Relaxed point defects in MgHg2S3 (Imm2)

Each is one defect in a periodic cell, named by the atoms that it adds and removes. Nearby atoms may have rearranged, and its site needn't be the most stable one. Unless it was free, the lattice is the bulk crystal's, which may come from another functional.

One interstitial Cl atom (ClHg16Mg8S24, atomic moments summing to 0.7 μB), loosely relaxed in r2SCAN+rVV10:
49
Lattice="8.251 0 -5.7812 -8.251 0 -5.7812 0 12.3126 0" pbc="T T T"
Hg 0.082 4.178 -11.444
Hg 0.196 8.284 -11.219
S 0.05 1.991 -10.127
S 0.093 10.476 -9.995
S -0.098 6.172 -9.868
Mg 2.134 6.179 -8.828
Hg -2.044 1.998 -8.704
Hg -2.061 10.299 -8.669
Hg 2.04 2.065 -8.556
Mg -2.152 6.176 -8.598
Hg 2.159 10.261 -8.473
S -1.997 4.14 -7.281
S 2.108 4.262 -7.295
S 1.974 8.093 -7.197
S -2.052 8.178 -7.233
S -6.163 0.034 -7.065
S -2.106 0.023 -7.098
S 6.226 0.009 -7.07
S 6.22 4.157 -7.147
S 2.096 0.036 -7.019
S 6.365 8.3 -6.909
Hg -4.25 8.434 -6.068
Mg -8.217 0.023 -5.774
Mg -0.038 0.055 -5.844
Mg 4.179 0.055 -5.762
Hg -3.956 3.811 -5.761
Hg 0.06 4.22 -5.76
Hg 4.073 8.205 -5.762
Hg 4.104 4.227 -5.719
Hg -0.029 8.231 -5.651
Mg -4.12 12.279 -5.74
S -5.147 5.961 -5.395
S -0.029 2.03 -4.434
S 4.131 2.04 -4.377
S -0.121 10.43 -4.402
S 4.128 10.38 -4.369
S -4.125 10.291 -4.333
S -4.098 1.884 -4.246
S 0.04 6.185 -4.145
S 4.075 6.213 -4.135
Cl -3.775 6.909 -3.215
Hg 2.028 1.957 -2.955
Hg 1.986 10.476 -3.027
Hg -1.968 2.061 -2.798
Mg 2.07 6.192 -2.765
Hg -2.086 10.201 -2.772
Mg -1.682 6.265 -2.463
S 1.982 4.079 -1.566
S 1.845 8.347 -1.624

One interstitial Cl atom (ClHg16Mg8S24, charge +2, atomic moments summing to 0.7 μB), loosely relaxed in r2SCAN+rVV10:
49
Lattice="8.251 0 -5.7812 -8.251 0 -5.7812 0 12.3126 0" pbc="T T T"
Hg -0.079 8.25 -11.433
Mg -0.085 12.22 -11.396
Hg -0.22 4.218 -11.304
S 0.072 1.963 -10.12
S -0.008 10.294 -9.97
S -0.057 6.217 -9.845
Mg -2.119 6.135 -8.596
Mg 2.024 6.084 -8.607
Hg 2.084 1.891 -8.511
Hg -2.03 10.145 -8.457
Hg 2.097 10.177 -8.546
Hg -1.66 1.925 -8.325
S -2.147 4.123 -7.229
S 1.977 4.082 -7.204
S 6.156 4.065 -7.214
S 2.051 8.045 -7.172
S 6.204 8.002 -7.201
S -2.125 8.037 -7.104
S -6.214 8.141 -7.079
S 6.198 12.123 -7.013
S -2.071 12.217 -6.951
S 2.07 12.215 -6.985
S -6.244 4.328 -6.926
Cl -6.3 12.102 -6.873
Hg 4.04 4.51 -5.887
Hg 4.146 8.128 -5.765
Hg -0.102 4.258 -5.747
Hg -0.02 8.147 -5.721
Mg -4.179 12.23 -5.724
Mg 0.038 12.224 -5.669
Mg 4.128 12.201 -5.708
Hg -4.033 4.026 -5.557
Hg -4.149 8.131 -5.575
S 4.699 2.102 -4.637
S -0.246 1.981 -4.387
S -4.185 1.872 -4.303
S 4.251 10.208 -4.312
S -4.131 10.295 -4.277
S -0.014 10.261 -4.275
S -4.149 6.075 -4.086
S 0.018 6.136 -4.096
S 4.052 6.168 -4.059
S 3.302 1.146 -3.554
Hg 2.131 9.803 -3.125
Mg -2.058 6.053 -2.853
Hg 1.353 2.761 -2.793
Hg -2.084 10.121 -2.796
Hg -2.238 1.825 -2.681
Mg 2.02 6.188 -2.719

One interstitial C atom (CHg16Mg8S24, charge +2), loosely relaxed in r2SCAN+rVV10:
49
Lattice="8.251 0 -5.7812 -8.251 0 -5.7812 0 12.3126 0" pbc="T T T"
Hg 0.355 8.244 -11.287
S -0.018 10.391 -10.179
S -0.019 1.938 -10.144
S -0.062 6.112 -10.093
Hg 2.012 1.944 -8.658
Hg -2.099 2.073 -8.715
Mg 1.891 5.99 -8.713
Mg -2.055 6.172 -8.707
Hg -1.985 10.486 -8.591
Hg 2.037 10.193 -8.532
C 4.158 7.438 -8.102
S 5.65 8.067 -7.467
S 2.652 7.954 -7.417
S -2.028 8.213 -7.406
S 2.016 4.103 -7.294
S -2.033 4.233 -7.277
S 6.191 0.021 -7.103
S -6.169 0.15 -7.082
S -2.091 0.135 -7.054
S 2.056 12.31 -7.095
Hg -4.131 3.686 -6.092
Hg 4.149 4.115 -6
Mg 4.124 0.116 -5.865
Hg -4.148 8.201 -5.88
Mg 0.001 0.042 -5.84
Hg -8.235 3.97 -5.774
Hg -0.011 4.028 -5.767
Mg -4.142 12.301 -5.742
Hg -0.421 8.305 -5.539
Hg 4.153 8.331 -4.987
S 0.004 1.971 -4.375
S 4.131 2.089 -4.437
S -4.194 10.306 -4.401
S 0.013 10.41 -4.378
S -4.139 1.996 -4.331
S 0.106 6.179 -4.347
S 4.114 10.586 -4.267
S 4.155 6.044 -4.244
S -4.088 6.557 -3.826
Hg 2.088 2.086 -2.961
Mg 2.096 6.177 -2.951
Hg -2.034 1.975 -2.898
Mg -1.804 6.062 -2.9
Hg -2.14 10.335 -2.895
Hg 1.987 10.446 -2.769
S 1.983 8.186 -1.606
S -1.982 4.137 -1.534
S 2.033 4.243 -1.508
Mg 0.003 0.025 -0.072

One interstitial C atom (CHg16Mg8S24, charge +4), loosely relaxed in r2SCAN+rVV10:
49
Lattice="8.251 0 -5.7812 -8.251 0 -5.7812 0 12.3126 0" pbc="T T T"
S 0.583 10.393 -10.364
S -0.05 2.034 -10.127
S 0.023 6.18 -9.971
Hg 2.054 2.23 -8.805
Hg -2.097 2.295 -8.657
Mg 2.076 6.133 -8.711
Mg -2.043 6.212 -8.719
Hg -2.458 10.385 -8.292
Hg 2.051 10.203 -7.771
S 2.072 4.189 -7.254
S -2.02 8.192 -7.279
S 6.083 0.147 -7.162
S -1.944 0.157 -7.154
S -2.031 4.306 -7.225
S 6.163 4.293 -7.219
S 2.068 0.178 -7.141
S -6.185 4.234 -7.132
S 2.05 7.954 -7.094
S -6.183 11.882 -6.684
Hg -4.152 7.83 -5.992
Mg 4.083 0.048 -5.791
Mg -3.886 0.149 -5.766
Mg 0.058 0.06 -5.781
Mg 8.021 0.152 -5.768
Hg 4.114 4.034 -5.788
Hg -4.047 4.138 -5.752
Hg 0.02 4.056 -5.8
Hg 8.179 4.125 -5.744
Hg -0.1 7.999 -5.627
Hg 4.19 7.989 -5.641
C -6.182 10.865 -5.283
S -4.691 10.384 -4.597
S -0.114 10.324 -4.459
S 4.254 10.312 -4.466
S -4.093 2.041 -4.358
S 4.121 1.944 -4.311
S -0.014 1.967 -4.32
S 4.141 6.027 -4.153
S -4.119 6.182 -4.184
S 0.006 6.032 -4.149
Hg 2.072 10.006 -3.334
Hg 2.049 2.563 -3.118
Hg -2.062 2.287 -2.881
Mg 2.075 6.107 -2.908
Mg -2.057 6.202 -2.925
Hg -1.659 10.363 -2.503
S 2.066 8.164 -1.618
S -2.104 8.181 -1.481
Hg 0.033 7.843 -0.202

One interstitial C atom (CHg16Mg8S24), loosely relaxed in r2SCAN+rVV10:
49
Lattice="8.251 0 -5.7812 -8.251 0 -5.7812 0 12.3126 0" pbc="T T T"
Hg 0.018 4.005 -11.451
S -0.064 1.896 -10.081
S -0.003 6.162 -9.954
Hg -1.864 10.462 -8.841
Mg -2.101 6.236 -8.684
Hg -2.191 1.902 -8.565
Mg 2.017 6.255 -8.59
Hg 1.965 2.009 -8.518
Hg 0.685 10.258 -8.158
S -2.161 4.201 -7.347
S 1.974 4.231 -7.234
S -2.109 8.17 -7.223
S 2.012 8.224 -7.172
S 1.997 12.29 -7.026
S 6.241 12.256 -7.047
S -2.247 0.07 -6.866
Mg -8.096 0.056 -5.886
Hg 4.103 4.22 -5.858
Hg -4.11 7.661 -5.901
Mg 4.108 0 -5.82
Hg -0.152 4.2 -5.831
Hg 4.142 8.295 -5.795
Mg -0.081 0.093 -5.744
Mg -4.383 0.19 -5.744
Hg -4.118 3.965 -5.747
Hg -0.073 8.094 -5.688
S -6.855 10.351 -4.95
C -5.222 10.789 -4.746
S 4.174 2.052 -4.495
S -0.095 2.098 -4.385
S 0.052 10.358 -4.391
S 4.142 6.218 -4.272
S 4.224 10.392 -4.326
S -4.175 2.021 -4.174
S -4.173 5.984 -4.074
S -0.049 6.122 -4.128
S -4.319 9.632 -3.909
Hg 2.076 2.375 -3.134
Hg -2.07 10.46 -3.103
Mg 2.095 6.169 -2.988
Hg 2.125 10.508 -2.863
Mg -2.094 6.213 -2.823
Hg -2.031 2.04 -2.74
S 2.043 0.353 -1.577
S 2.162 8.187 -1.642
S -2.019 8.262 -1.487
S -2.009 4.225 -1.433
S 2.055 4.287 -1.44
Hg 0.114 7.786 -0.271

One interstitial C atom (CHg16Mg8S24, charge +1, atomic moments summing to 0.6 μB), loosely relaxed in r2SCAN+rVV10:
49
Lattice="8.251 0 -5.7812 -8.251 0 -5.7812 0 12.3126 0" pbc="T T T"
Hg 0.013 4.038 -11.483
S 1.287 10.447 -10.649
S -0.044 1.921 -10.112
S 0.017 6.183 -9.977
Hg -2.185 2.023 -8.666
Mg -2.081 6.207 -8.731
Hg 1.99 2 -8.567
Mg 2.045 6.238 -8.628
Hg -2.028 10.363 -8.431
Hg 0.789 10.229 -8.092
S -2.155 4.215 -7.336
S 1.999 4.212 -7.28
S -6.179 4.293 -7.209
S -2.025 8.101 -7.185
S 2.002 8.16 -7.133
S 6.225 12.279 -7.072
S 1.992 12.299 -7.021
S -2.186 0.122 -6.937
Hg -4.173 7.702 -5.967
Hg -0.108 4.171 -5.874
Hg 4.087 4.209 -5.851
Mg -4.374 0.125 -5.802
Hg 4.15 8.271 -5.772
Mg 4.123 12.286 -5.81
Mg -0.055 0.124 -5.716
Hg -4.121 3.951 -5.733
Hg 0.01 8.046 -5.548
C -5.279 10.771 -4.745
S 4.136 2.033 -4.509
S -0.104 2.112 -4.372
S 0.013 10.362 -4.414
S 4.136 6.206 -4.262
S 4.302 10.367 -4.313
S -4.158 1.958 -4.232
S -4.147 6.025 -4.137
S -0.041 6.044 -4.099
S -4.384 9.644 -3.883
Hg 2.062 2.406 -3.119
Hg -2.079 10.442 -3.054
Mg 2.099 6.173 -2.966
Hg 2.128 10.519 -2.969
Mg -2.099 6.213 -2.832
Hg -2.062 2.079 -2.75
S 2.131 8.234 -1.663
S 2.066 0.326 -1.622
S -2.037 8.265 -1.498
S -2.032 4.237 -1.43
Hg 0.096 7.829 -0.265
Mg 0.15 0.136 -0.185

One interstitial C atom (CHg16Mg8S24, charge +3, atomic moments summing to 0.6 μB), loosely relaxed in r2SCAN+rVV10:
49
Lattice="8.251 0 -5.7812 -8.251 0 -5.7812 0 12.3126 0" pbc="T T T"
Hg 0.389 8.201 -11.23
S -0.038 10.357 -10.151
S -0.034 1.925 -10.144
S -0.078 6.083 -10.073
Hg 1.978 1.964 -8.656
Hg -2.099 2.084 -8.702
Mg 1.884 6.006 -8.703
Mg -2.082 6.134 -8.7
Hg 2.068 10.385 -8.69
Hg -2.029 10.467 -8.558
C 4.136 7.601 -8.209
S 2.626 8.06 -7.492
S 5.639 8.098 -7.501
S -2.003 8.176 -7.375
S 2.026 4.11 -7.293
S -2.04 4.216 -7.245
S 6.195 0.003 -7.088
S -6.176 0.142 -7.068
S -2.073 0.127 -7.054
S 2.061 12.296 -7.084
Hg -4.125 3.652 -6.054
Hg 4.144 4.04 -5.978
Hg -4.13 8.357 -6.006
Mg -4.131 0.044 -5.772
Mg 0 0.007 -5.823
Mg 4.129 0.081 -5.844
Hg 0.006 3.986 -5.774
Hg -0.408 8.236 -5.479
Hg 4.134 8.287 -4.999
S 0.014 1.938 -4.366
S 4.126 2.043 -4.412
S -4.154 10.341 -4.449
S 0.024 10.367 -4.358
S -4.139 1.976 -4.282
S 4.144 6.011 -4.254
S 0.117 6.123 -4.318
S 4.109 10.54 -4.261
S -4.107 6.614 -3.869
Hg -2.121 10.447 -2.955
Hg -2.01 1.989 -2.884
Hg 2.08 2.102 -2.942
Mg -1.829 6.054 -2.921
Mg 2.112 6.143 -2.928
Hg 2.001 10.452 -2.747
S 1.986 8.167 -1.579
S -2.003 4.142 -1.529
S 2.046 4.225 -1.471
Mg 0.009 0 -0.049
Hg 0.002 3.957 -0.002

One interstitial Ni atom (Hg16Mg8NiS24, charge +2, atomic moments summing to 1.8 μB), relaxed in r2SCAN+rVV10:
49
Lattice="8.251 0 -5.7812 -8.251 0 -5.7812 0 12.3126 0" pbc="T T T"
S -0.05 1.871 -10.081
S -0.013 10.484 -10.053
S 0 6.155 -9.904
Hg 2.2 2.217 -8.788
Hg 2.237 10.041 -8.814
Hg -2.289 2.289 -8.732
Mg -2.089 6.158 -8.651
Hg -2.242 10.059 -8.729
Ni 0.101 0.036 -8.645
Mg 2.09 6.151 -8.648
S -1.839 0.015 -7.296
S 2.033 4.17 -7.251
S -6.161 4.159 -7.201
S -2.048 4.212 -7.206
S 6.146 4.168 -7.219
S -2.033 8.11 -7.218
S 2.048 8.127 -7.243
S -6.165 8.157 -7.205
S 6.148 8.156 -7.206
S 1.972 12.29 -7.208
S -6.119 0.009 -7.07
S 6.146 12.309 -7.082
Mg -3.987 0.005 -5.91
Mg 4.062 12.305 -5.843
Hg 0.009 4.123 -5.69
Hg -4.104 4.163 -5.69
Hg 4.069 4.169 -5.732
Hg -4.092 8.14 -5.723
Hg 0.015 8.188 -5.693
Hg 4.076 8.153 -5.703
Mg 0.028 12.31 -5.664
S -4.008 10.363 -4.459
S -4.031 1.944 -4.439
S 4.009 1.967 -4.429
S 4.028 10.349 -4.407
S -0.018 1.996 -4.325
S -0.003 10.313 -4.325
S 0.013 6.156 -4.161
S 4.108 6.15 -4.155
S -4.105 6.163 -4.148
Mg -2.045 6.165 -2.858
Hg -2.06 2.029 -2.811
Hg 2.014 2.032 -2.818
Mg 2.06 6.156 -2.843
Hg -2.048 10.281 -2.819
Hg 2.022 10.296 -2.808
Mg 0.004 0.008 -0.123
Hg -0.016 4.33 -0.089
Hg -0.011 7.973 -0.086

One interstitial Ni atom (Hg16Mg8NiS24, charge +4, atomic moments summing to 1.7 μB), loosely relaxed in r2SCAN+rVV10:
49
Lattice="8.251 0 -5.7812 -8.251 0 -5.7812 0 12.3126 0" pbc="T T T"
S 0.206 10.27 -10.29
S 0.042 1.988 -10.074
S -0.011 6.087 -9.95
Mg -2.077 6.162 -8.678
Mg 2.042 6.196 -8.661
Hg -2.005 2.21 -8.611
Hg 2.096 2.185 -8.575
Hg -2.393 10.396 -8.372
Hg 2.04 10.347 -8.349
S -1.976 8.187 -7.31
S -2.073 4.249 -7.171
S -6.231 4.274 -7.158
S 2.031 4.253 -7.175
S 6.124 4.257 -7.181
S 2.039 8.148 -7.214
S -2.038 0.127 -7.079
S 6.141 0.141 -7.079
S -6.202 8.398 -7.123
S 2.05 0.118 -7.049
S -6.2 12.087 -7.02
Mg -0.003 0.039 -5.761
Mg 4.103 0.032 -5.768
Mg -4.075 0.079 -5.762
Mg 8.172 0.092 -5.764
Ni -6.194 10.203 -5.773
Hg 8.158 4.032 -5.73
Hg -4.142 4.058 -5.728
Hg -0.022 4.12 -5.684
Hg 4.069 4.116 -5.678
Hg -3.875 7.959 -5.741
Hg 0.011 8.046 -5.699
Hg 4.068 8.03 -5.718
Hg 7.957 7.958 -5.727
S -4.35 10.267 -4.493
S 4.227 10.292 -4.451
S -0.122 10.301 -4.44
S -4.139 1.992 -4.308
S -0.018 1.976 -4.291
S 4.17 1.971 -4.295
S -4.155 6.101 -4.164
S 0.017 6.146 -4.096
S 4.069 6.146 -4.092
Hg 2.058 10.355 -3.247
Hg 2.088 2.499 -3.077
Mg -2.087 6.174 -2.9
Hg -2.081 2.216 -2.843
Mg 2.04 6.29 -2.767
Hg -1.755 10.407 -2.583
S -2.177 8.194 -1.527

One interstitial Ni atom (Hg16Mg8NiS24), loosely relaxed in r2SCAN+rVV10:
49
Lattice="8.251 0 -5.7812 -8.251 0 -5.7812 0 12.3126 0" pbc="T T T"
Hg 0.013 4.316 -11.522
S -0.055 10.497 -10.37
S -0.01 2.109 -10.214
S 0.039 6.31 -9.96
Hg 2.06 1.404 -8.914
Hg -2.044 2.263 -8.691
Mg -2.019 6.191 -8.66
Mg 2.07 6.084 -8.606
Hg -1.915 10.384 -8.568
Hg 2.05 9.821 -8.383
S 2.071 3.937 -7.459
S -2.022 8.201 -7.278
S -1.909 0.172 -7.172
S 6.064 0.159 -7.17
S -2.023 4.278 -7.171
S 6.15 4.269 -7.178
S 2.073 12.185 -6.968
S 2.053 7.875 -6.932
S -6.175 12.193 -6.922
Mg -3.953 0.19 -5.912
Hg 0.184 4.101 -5.831
Hg 3.949 4.101 -5.819
Hg -4.155 8.274 -5.84
Mg 0.024 0.059 -5.707
Mg 4.125 0.058 -5.713
Hg -4.146 4.307 -5.736
Hg -0.142 8.198 -5.554
Hg 4.243 8.191 -5.57
Ni -6.194 10.998 -4.723
S -4.077 10.495 -4.597
S -4.115 2.096 -4.435
S 0.033 2.03 -4.29
S 4.089 2.023 -4.286
S -0.087 10.387 -4.286
S 4.214 10.381 -4.297
S -0.027 6.076 -4.171
S 4.167 6.079 -4.168
S -4.15 6.306 -4.18
Hg -2.09 2.245 -2.906
Mg 2.069 6.125 -2.933
Mg -2.092 6.183 -2.882
Hg 2.065 10.297 -2.931
Hg -2.233 10.371 -2.794
Hg 2.056 1.969 -2.727
S 2.058 8.122 -1.562
S 2.065 4.191 -1.463
S -2.109 8.193 -1.499
Mg -0.146 0.194 -0.122
Hg 0.013 8.279 -0.058

One interstitial Ni atom (Hg16Mg8NiS24, charge +1, atomic moments summing to 0.9 μB), relaxed in r2SCAN+rVV10:
49
Lattice="8.251 0 -5.7812 -8.251 0 -5.7812 0 12.3126 0" pbc="T T T"
Mg 0 0.017 -11.545
Hg -0.002 4.072 -11.48
Hg 0.026 8.196 -11.493
S -0.082 10.331 -10.17
S -0.016 1.957 -10.094
S 0.008 6.161 -10.007
Mg -2.041 6.157 -8.701
Mg 2.052 6.189 -8.658
Hg -2.107 2.023 -8.628
Hg 2.043 2.055 -8.612
Hg -2.116 10.33 -8.608
Hg 1.89 10.276 -8.563
S -2.008 4.194 -7.258
S 2.08 4.197 -7.262
S -2.019 8.14 -7.293
S 6.182 4.114 -7.173
S -6.185 4.205 -7.192
S 1.95 8.13 -7.2
S 2.047 0.014 -7.081
S -6.177 0.001 -7.032
S -2.084 0.007 -7.041
S 6.172 0.061 -7.04
Hg -4.193 8.115 -6.073
Mg -0.003 0.018 -5.783
Hg -4.063 4.03 -5.838
Hg 0.049 4.048 -5.75
Hg 4.052 8.148 -5.754
Mg 4.092 12.303 -5.767
Hg 4.089 4.096 -5.705
Mg -4.122 12.297 -5.724
Hg -0.083 8.094 -5.628
S 0.022 10.327 -4.4
S 4.13 10.304 -4.388
S -4.14 1.994 -4.338
S 0.02 1.955 -4.319
S 4.09 1.956 -4.332
S -4.232 10.284 -4.293
S 0.013 6.057 -4.162
S 4.136 6.145 -4.18
S -4.093 6.246 -4.125
Ni -3.519 8.404 -3.464
Hg -2.065 2.075 -2.88
Mg 2.078 6.124 -2.9
Hg 2.088 10.403 -2.907
Hg 2.061 2.055 -2.784
Mg -2.011 6.018 -2.848
Hg -1.894 10.474 -2.814
S -2.188 8.099 -1.58
S 1.949 8.169 -1.575

One interstitial Ni atom (Hg16Mg8NiS24, charge +3, atomic moments summing to 2.5 μB), relaxed in r2SCAN+rVV10:
49
Lattice="8.251 0 -5.7812 -8.251 0 -5.7812 0 12.3126 0" pbc="T T T"
S 0.201 10.283 -10.27
S 0.016 1.974 -10.108
S 0.018 6.084 -9.964
Mg -2.048 6.146 -8.692
Mg 2.076 6.165 -8.684
Hg -2.024 2.2 -8.628
Hg 2.057 2.178 -8.626
Hg -2.312 10.373 -8.415
Hg 2.068 10.332 -8.312
S -1.971 8.165 -7.319
S -2.035 4.246 -7.191
S 2.064 4.238 -7.201
S 6.15 4.248 -7.193
S -6.194 4.269 -7.17
S 2.064 8.114 -7.233
S -2.02 0.111 -7.104
S 2.064 0.125 -7.056
S 6.154 0.111 -7.11
S -6.191 8.409 -7.145
S -6.188 12.109 -7.038
Mg 4.126 0.043 -5.782
Mg -4.056 0.082 -5.791
Mg 0.006 0.05 -5.772
Mg 8.181 0.073 -5.784
Hg -4.095 4.047 -5.754
Hg 8.202 4.03 -5.758
Ni -6.188 10.217 -5.769
Hg 0.018 4.124 -5.713
Hg 4.099 4.12 -5.702
Hg -3.892 7.991 -5.747
Hg 0.025 8.037 -5.72
Hg 4.096 8.036 -5.716
Hg 8.014 7.971 -5.73
S -4.333 10.296 -4.494
S -0.102 10.306 -4.465
S 4.248 10.303 -4.467
S -4.15 1.983 -4.333
S -0.04 1.983 -4.308
S 4.161 1.972 -4.31
S -4.12 6.103 -4.189
S 0.05 6.144 -4.105
S 4.095 6.143 -4.1
Hg 2.075 10.406 -3.274
Hg 2.061 2.491 -3.105
Hg -2.115 2.202 -2.852
Mg -2.057 6.147 -2.914
Mg 2.07 6.275 -2.77
Hg -1.767 10.36 -2.611
S -2.147 8.157 -1.529

One interstitial Co atom (CoHg16Mg8S24, charge +3, atomic moments summing to 3.5 μB), loosely relaxed in r2SCAN+rVV10:
49
Lattice="8.251 0 -5.7812 -8.251 0 -5.7812 0 12.3126 0" pbc="T T T"
Hg 0.265 8.1 -11.303
S -0.099 10.318 -10.231
S -0.041 1.928 -10.097
S -0.033 6.052 -10.001
Hg 2.014 2.127 -8.667
Mg -2.061 6.141 -8.678
Mg 2.004 6.091 -8.692
Hg -2.094 2.056 -8.606
Hg -2.104 10.445 -8.632
Hg 1.79 10.507 -8.64
S -1.938 8.19 -7.355
S 2.247 8.195 -7.386
S -2.025 4.205 -7.218
S 2.099 4.19 -7.238
S 2.075 0.076 -7.092
S 6.191 0.092 -7.091
S -6.143 0.046 -7.011
S -2.092 0.026 -7.016
Hg -4.123 8.115 -6.2
Hg -4.117 3.699 -5.992
Mg 0.011 0.036 -5.816
Mg 4.134 0.021 -5.814
Hg 0.054 3.975 -5.774
Hg 8.21 3.967 -5.767
Hg 4.137 3.999 -5.742
Mg -4.115 12.219 -5.686
Hg -0.242 8.126 -5.515
Hg 4.101 8.163 -5.434
S 0.082 10.336 -4.434
S 4.115 10.382 -4.364
S -4.127 1.905 -4.294
S 0.031 1.936 -4.319
S 4.121 1.937 -4.321
S -4.134 10.106 -4.275
S 0.046 6.062 -4.231
S 4.131 6.061 -4.182
S -4.124 6.361 -4.185
Hg -2.028 2.145 -2.882
Mg -1.993 6.107 -2.92
Mg 2.07 6.14 -2.899
Co -4.13 8.271 -2.909
Hg -1.832 10.508 -2.851
Hg 2.076 2.074 -2.829
Hg 2.079 10.471 -2.842
S -2.265 8.202 -1.603
S 1.948 8.196 -1.582
S -2.08 4.209 -1.457
S 2.035 4.213 -1.428
Mg 0.003 0.028 -0.035

One interstitial Co atom (CoHg16Mg8S24, charge +1, atomic moments summing to 1.9 μB), loosely relaxed in r2SCAN+rVV10:
49
Lattice="8.251 0 -5.7812 -8.251 0 -5.7812 0 12.3126 0" pbc="T T T"
Hg -0.102 4.169 -11.433
S -0.047 1.982 -10.174
S -0.014 10.389 -10.214
S -0.016 6.265 -9.992
Hg -2.131 10.279 -8.8
Hg 2.015 2.175 -8.716
Mg 2.084 6.272 -8.733
Hg 2.036 10.486 -8.747
Hg -2.055 2.03 -8.602
Mg -1.972 6.087 -8.554
S 2.048 4.3 -7.282
S -2.074 8.174 -7.33
S 2.157 8.281 -7.292
S 6.069 8.268 -7.28
S -1.988 4.117 -7.165
S -2.092 12.249 -7.162
S -6.171 12.254 -7.163
S 2.053 0.127 -7.134
S 6.185 0.128 -7.136
Co 4.115 9.273 -6.754
Mg -0.028 0.036 -5.867
Hg 4.122 3.783 -5.944
Mg -4.132 0.036 -5.843
Mg 4.12 0.075 -5.842
Hg -4.136 4.134 -5.799
Hg -4.143 8.212 -5.823
Hg -0.01 8.275 -5.834
Hg 0.065 4.174 -5.654
Hg 4.096 7.339 -5.279
S 4.115 10.25 -4.66
S -4.149 1.996 -4.391
S 0.012 1.983 -4.399
S -4.135 10.359 -4.44
S -0.017 10.387 -4.424
S 4.104 1.913 -4.299
S -4.132 6.196 -4.268
S 0.004 6.267 -4.212
S 4.116 5.536 -3.811
Hg -2.063 2.163 -2.951
Mg -2.097 6.272 -2.955
Hg 2.106 10.292 -3.026
Hg -2.071 10.47 -2.948
Hg 2.003 2.041 -2.818
Mg 1.954 6.086 -2.768
S 2.05 8.18 -1.554
S -2.067 4.292 -1.515
S 1.962 4.121 -1.375
Mg 0.015 0.041 -0.088
Hg -0.009 8.268 -0.05

One interstitial Co atom (CoHg16Mg8S24, charge -1), loosely relaxed in r2SCAN+rVV10:
49
Lattice="8.251 0 -5.7812 -8.251 0 -5.7812 0 12.3126 0" pbc="T T T"
Hg -0.01 4.357 -11.548
S -0.086 10.549 -10.5
S 0.047 2.171 -10.231
S 0.057 6.337 -9.953
Hg 2.056 0.83 -9.123
Hg -1.981 2.258 -8.755
Mg -1.999 6.187 -8.655
Mg 2.066 6.022 -8.557
Hg -1.754 10.379 -8.569
Hg 2.057 9.618 -8.483
S 2.071 3.84 -7.488
S -2.007 8.199 -7.278
S -1.87 0.191 -7.185
S 6.042 0.196 -7.171
S -2.006 4.268 -7.182
S 6.118 4.282 -7.178
S -6.169 12.11 -6.922
S 2.051 7.769 -6.838
S 2.078 12.066 -6.843
Mg -3.943 0.268 -5.971
Hg 0.217 4.079 -5.852
Hg -4.171 8.274 -5.868
Hg 3.893 4.097 -5.82
Mg 0.033 0.052 -5.671
Mg 4.126 0.052 -5.673
Hg -4.118 4.313 -5.735
Hg 4.253 8.21 -5.561
Hg -0.144 8.205 -5.524
Co -6.19 10.927 -4.751
S -4.047 10.537 -4.727
S -4.154 2.124 -4.447
S 0.034 2.032 -4.254
S 4.086 2.027 -4.25
S -0.052 6.048 -4.164
S 4.188 6.069 -4.162
S -4.178 6.322 -4.176
S -0.146 10.38 -4.24
S 4.284 10.372 -4.247
Mg 2.068 6.097 -2.964
Hg 2.071 10.274 -3.021
Hg -2.143 2.267 -2.948
Mg -2.119 6.191 -2.882
Hg -2.376 10.411 -2.804
Hg 2.053 1.94 -2.675
S 2.052 8.097 -1.603
S 2.071 4.197 -1.464
S -2.125 8.212 -1.519
Mg -0.134 0.288 -0.164
Hg 0.015 8.292 -0.086

One interstitial Co atom (CoHg16Mg8S24, atomic moments summing to 1 μB), loosely relaxed in r2SCAN+rVV10:
49
Lattice="8.251 0 -5.7812 -8.251 0 -5.7812 0 12.3126 0" pbc="T T T"
Hg -0.136 4.226 -11.386
S -0.066 2.007 -10.172
S -0.056 10.423 -10.234
S -0.034 6.315 -9.972
Hg -2.236 10.262 -8.884
Hg 1.995 10.528 -8.773
Hg 2.002 2.229 -8.722
Mg 2.071 6.333 -8.706
Hg -2.072 2.02 -8.578
Mg -1.985 6.073 -8.521
S 2.113 8.382 -7.359
S 2.066 4.34 -7.265
S -2.104 8.183 -7.336
S 2.039 0.185 -7.159
S 6.194 0.162 -7.158
S -6.171 12.228 -7.168
S -2.095 12.225 -7.167
S -6.324 4.102 -7.107
S -1.945 4.1 -7.116
Co 4.11 8.951 -6.66
Mg 4.115 0.018 -5.901
Mg -0.026 0.059 -5.88
Hg 4.132 3.735 -5.918
Hg 0.01 8.32 -5.905
Mg -4.133 0.054 -5.846
Hg -4.131 4.188 -5.797
Hg -4.134 8.271 -5.791
Hg 0.099 4.227 -5.596
Hg 4.09 7.033 -5.282
S 4.109 10.191 -4.784
S -4.156 2.028 -4.402
S 0.03 2.002 -4.395
S -4.133 10.412 -4.415
S 0.02 10.415 -4.447
S 4.103 1.832 -4.309
S -4.133 6.229 -4.24
S 0.022 6.32 -4.188
S 4.117 5.323 -3.65
Hg 2.197 10.267 -3.106
Hg -2.061 2.175 -2.966
Hg -2.025 10.473 -2.964
Mg -2.085 6.319 -2.928
Hg 2.022 2.028 -2.793
Mg 1.967 6.069 -2.734
S 2.088 8.183 -1.555
S -2.077 4.309 -1.514
S -2.138 8.341 -1.544
Mg 0.01 0.067 -0.1
Hg -0.013 8.325 -0.11
